Relaxed structures: P63/mmc Hf(10-11) on Fm-3m Au(110)

5 cells of Hf(10-11) on 8 of Au(110), with [1-543] along [1-1-2]; the film is strained by +3.4% and +1.5% in the plane and −1.6% along its normal. The learned potential PET-MAD placed the film on the substrate, for up to three pairs of terminations. DFT then relaxed up to 6 Å on each side of the interface, with the rest of the substrate held and the rest of the film rigid, and the same atoms of each slab alone.

The interface (Au64Hf50), relaxed in r2SCAN+rVV10:
114
Lattice="5.8147 8.2232 0 -5.8147 8.2232 0 0 0 35.84" pbc="T T F"
Au -1.448 2.052 7.072
Au -4.355 6.164 7.072
Au -1.448 6.164 7.072
Au 1.46 6.164 7.072
Au -4.355 10.275 7.072
Au -1.447 10.275 7.072
Au 1.46 10.275 7.072
Au -1.448 14.387 7.072
Au -2.903 4.108 8.331
Au 0.005 4.108 8.331
Au -5.81 8.22 8.331
Au -2.903 8.22 8.331
Au 0.005 8.22 8.331
Au 2.912 8.22 8.331
Au -2.903 12.331 8.331
Au 0.005 12.331 8.331
Au -1.45 2.054 9.915
Au -4.357 6.166 9.915
Au -1.45 6.166 9.915
Au 1.458 6.166 9.915
Au -4.357 10.278 9.915
Au -1.45 10.278 9.915
Au 1.458 10.278 9.915
Au -1.45 14.389 9.915
Au 0.002 0.001 11.329
Au -2.906 4.112 11.329
Au 0.001 4.112 11.329
Au 2.909 4.112 11.329
Au -2.906 8.224 11.329
Au 0.002 8.224 11.329
Au 2.909 8.224 11.329
Au 0.001 12.336 11.329
Au -4.359 6.174 12.694
Au 1.457 6.161 12.695
Au 1.377 2.056 12.774
Au -1.454 6.18 12.806
Au -1.41 10.279 12.752
Au 1.494 10.278 12.799
Au 4.333 10.278 12.83
Au -1.452 14.375 12.808
Au -2.923 8.353 14.175
Au -2.921 12.202 14.176
Au -2.883 4.085 14.274
Au -0.136 4.089 14.283
Au 2.932 8.242 14.273
Au 5.678 8.242 14.284
Au 0.085 8.287 14.266
Au 0.086 12.263 14.269
Au 1.458 6.048 15.417
Au -4.357 6.279 15.414
Au 1.099 2.053 15.666
Au -1.401 6.428 15.707
Au -1.356 10.272 15.667
Au -1.399 14.12 15.712
Au 1.695 10.271 15.866
Au -1.392 2.046 16.715
Au 2.729 3.863 17.002
Au -3.093 8.458 17.003
Au -2.957 4.586 17.064
Au 2.859 7.737 17.064
Au 0.089 8.469 17.395
Au 0.094 12.061 17.403
Au 0.211 5.128 17.64
Au 0.222 15.385 17.654
Hf -1.718 6.817 18.73
Hf -1.694 10.265 18.669
Hf -1.715 13.709 18.739
Hf 1.625 10.258 19.008
Hf -1.536 3.546 19.075
Hf 4.289 8.759 19.071
Hf 1.522 6.949 19.384
Hf 1.526 13.568 19.397
Hf 1.565 3.611 19.503
Hf -4.243 8.681 19.513
Hf -0.312 8.661 21.101
Hf -0.313 11.858 21.105
Hf -0.32 5.33 21.266
Hf -0.321 15.189 21.268
Hf -0.286 2.038 21.374
Hf 2.87 5.322 21.665
Hf -2.94 6.972 21.666
Hf 2.8 8.658 21.672
Hf -2.865 10.262 21.672
Hf 2.8 11.858 21.677
Hf 1.048 3.68 23.606
Hf 1.047 6.97 23.606
Hf -4.767 8.614 23.606
Hf 1.048 10.259 23.606
Hf 1.047 13.548 23.606
Hf -1.612 5.326 24.042
Hf 4.202 6.971 24.042
Hf -1.612 8.615 24.042
Hf 4.202 10.26 24.042
Hf -1.612 11.905 24.042
Hf 2.363 5.324 25.976
Hf -3.452 6.968 25.976
Hf 2.363 8.613 25.976
Hf -3.452 10.258 25.976
Hf 2.363 11.902 25.976
Hf -0.268 0.395 26.483
Hf -0.268 3.684 26.483
Hf -0.268 6.974 26.483
Hf -0.268 10.263 26.483
Hf -0.268 13.552 26.483
Hf -2.223 5.322 28.276
Hf 3.592 6.966 28.276
Hf -2.223 8.611 28.276
Hf 3.592 10.255 28.276
Hf -2.223 11.9 28.276
Hf 1.004 2.031 28.687
Hf 1.004 5.321 28.687
Hf -4.81 6.965 28.687
Hf 1.004 8.61 28.687
Hf 1.004 11.899 28.687

The strained slab of P63/mmc Hf(10-11) alone (Hf50), relaxed in r2SCAN+rVV10:
50
Lattice="5.8147 8.2232 0 -5.8147 8.2232 0 0 0 23.04" pbc="T T F"
Hf -1.675 3.673 6.638
Hf -1.675 6.962 6.639
Hf 4.139 8.607 6.639
Hf -1.675 10.252 6.639
Hf -1.675 13.54 6.638
Hf 1.554 3.673 7.068
Hf 1.554 6.958 7.068
Hf -4.261 8.604 7.067
Hf 1.554 10.252 7.067
Hf 1.554 13.538 7.068
Hf -0.372 2.027 8.899
Hf -0.372 5.317 8.899
Hf -0.373 8.607 8.899
Hf -0.372 11.895 8.899
Hf -0.373 15.186 8.899
Hf 2.816 5.316 9.357
Hf -2.999 6.961 9.357
Hf 2.816 8.606 9.357
Hf -2.999 10.25 9.357
Hf 2.816 11.895 9.357
Hf 1.026 3.671 11.302
Hf 1.026 6.961 11.302
Hf -4.789 8.605 11.302
Hf 1.026 10.25 11.302
Hf 1.026 13.539 11.302
Hf -1.634 5.317 11.737
Hf 4.181 6.962 11.737
Hf -1.634 8.606 11.737
Hf 4.181 10.251 11.737
Hf -1.634 11.896 11.737
Hf 2.341 5.315 13.672
Hf -3.473 6.959 13.672
Hf 2.341 8.604 13.672
Hf -3.473 10.249 13.672
Hf 2.341 11.893 13.672
Hf -0.289 3.675 14.179
Hf -0.289 6.965 14.179
Hf 5.525 8.609 14.179
Hf -0.289 10.254 14.179
Hf -0.289 13.543 14.179
Hf -2.244 5.313 15.971
Hf 3.571 6.957 15.971
Hf -2.244 8.602 15.971
Hf 3.571 10.247 15.971
Hf -2.244 11.891 15.971
Hf 0.983 2.022 16.383
Hf 0.983 5.312 16.383
Hf -4.832 6.956 16.383
Hf 0.983 8.601 16.383
Hf 0.983 11.89 16.383
